Relaxed crystal structures

Ni2PtGe (I4/mcm), relaxed in r2SCAN:
{"group": "I4/mcm", "cell": {"a": 5.203, "c": 7.424}, "sites": [["Ni", "8h", 0.2087, 0.7087, 0], ["Pt", "4a", 0, 0, 0.25], ["Ge", "4b", 0, 0.5, 0.25]]}

CoPtBe2 (I4/mmm), relaxed in r2SCAN:
{"group": "I4/mmm", "cell": {"a": 3.82, "c": 10.869}, "sites": [["Co", "4e", 0, 0, 0.123], ["Pt", "4e", 0, 0, 0.372], ["Be", "4c", 0, 0.5, 0], ["Be", "4d", 0, 0.5, 0.25]]}

TiPtBe2 (Fm-3m), relaxed in r2SCAN:
{"group": "Fm-3m", "cell": {"a": 5.704}, "sites": [["Pt", "4a", 0, 0, 0], ["Ti", "4b", 0.5, 0.5, 0.5], ["Be", "8c", 0.25, 0.25, 0.25]]}
